Relaxed surfaces of VN (F-43m)

Miller indices refer to the conventional cell with roughly a = 4.5 Å. A slab's termination, or an adsorbate's site, needn't be the most stable one. Unless it was free, the lattice is the bulk crystal's, which may come from another functional.

A (111) slab (4 N and 4 V atoms, net moment 0.1 μB), relaxed in r2SCAN with the first 4 atoms held:
8
Lattice="3.136 0 0 -1.568 2.7158 0 0 0 22.9822" pbc="T T F"
N 0 0 9.891
V 1.568 0.905 10.527
N 1.568 0.905 12.455
V 0 1.811 13.123
N 0 1.811 7.487
V 0 0 7.928
V 0 0 15.302
N 0 1.811 15.325

A (110) slab (28 N and 28 V atoms), relaxed in r2SCAN:
56
Lattice="5.4317 0 0 -1.8106 10.3504 0 0 0 23.9679" pbc="T T F"
N 0.781 4.48 7.143
N 2.591 9.655 7.143
N 2.623 1.895 7.168
N -0.998 7.07 7.168
V 1.074 2.736 7.541
V 2.884 7.912 7.541
V 2.876 0.148 7.561
V -0.745 5.324 7.561
N 3.556 4.478 8.73
N -0.065 9.653 8.73
N -0.008 1.915 8.777
V 3.538 2.481 8.819
V 1.676 5.118 8.795
N 1.803 7.091 8.777
V -0.083 7.656 8.819
V 3.486 10.293 8.795
V 2.734 0 10.325
V -0.888 5.175 10.325
N 2.752 1.947 10.449
V 0.929 2.599 10.394
N 0.95 4.58 10.44
N -0.869 7.122 10.449
V 2.739 7.775 10.394
N 2.761 9.755 10.44
V 0.061 -0.001 11.984
N 0.009 1.924 11.984
V 3.663 2.637 11.984
N 3.669 4.571 11.984
V 1.871 5.174 11.984
N 1.82 7.099 11.984
V 0.042 7.812 11.984
N 0.048 9.746 11.984
N 2.752 1.947 13.519
N 0.95 4.58 13.528
N -0.869 7.122 13.519
N 2.761 9.755 13.528
V 2.734 0 13.643
V 0.929 2.599 13.573
V -0.888 5.175 13.643
V 2.739 7.775 13.573
V 3.538 2.481 15.149
V -0.083 7.656 15.149
N -0.008 1.915 15.191
N 3.556 4.478 15.238
V 1.676 5.118 15.173
N 1.803 7.091 15.191
N -0.065 9.653 15.238
V 3.486 10.293 15.173
V 2.876 0.148 16.407
V 1.074 2.736 16.427
V -0.745 5.324 16.407
V 2.884 7.912 16.427
N 2.623 1.895 16.8
N 0.781 4.48 16.825
N -0.998 7.07 16.8
N 2.591 9.655 16.825

A (331) slab (24 N and 24 V atoms), relaxed in r2SCAN with the first 16 atoms held:
48
Lattice="3.136 0 0 0 13.7507 0 0 0 26.0601" pbc="T T F"
V 1.568 0.484 11.368
V 0 7.36 11.368
N 1.568 6.261 11.61
N 0 13.136 11.61
V 0 3.022 12.385
V 1.568 9.897 12.385
N 1.568 1.947 12.647
N 0 8.822 12.647
V 1.568 5.572 13.413
V 0 12.447 13.413
N 0 4.473 13.654
N 1.568 11.348 13.654
V 1.568 1.234 14.429
V 0 8.109 14.429
N 0 0.159 14.692
N 1.568 7.034 14.692
N 0 3.055 7.355
N 1.568 9.931 7.355
V 1.568 3.899 7.579
V 0 10.774 7.579
N 1.568 5.681 8.159
N 0 12.557 8.159
V 0 6.597 8.607
V 1.568 13.473 8.607
V 0 2.484 9.31
V 1.568 9.36 9.31
N 1.568 1.312 9.565
N 0 8.187 9.565
V 1.568 4.899 10.185
V 0 11.774 10.185
N 0 3.784 10.661
N 1.568 10.66 10.661
V 0 3.777 15.487
V 1.568 10.652 15.487
N 1.568 2.668 15.696
N 0 9.543 15.696
V 1.568 6.407 16.505
V 0 13.282 16.505
N 0 5.294 16.796
N 1.568 12.169 16.796
V 1.568 1.994 17.478
V 0 8.87 17.478
N 0 0.963 17.66
N 1.568 7.839 17.66
V 0 4.196 18.281
V 1.568 11.071 18.281
N 1.568 3.47 18.787
N 0 10.345 18.787
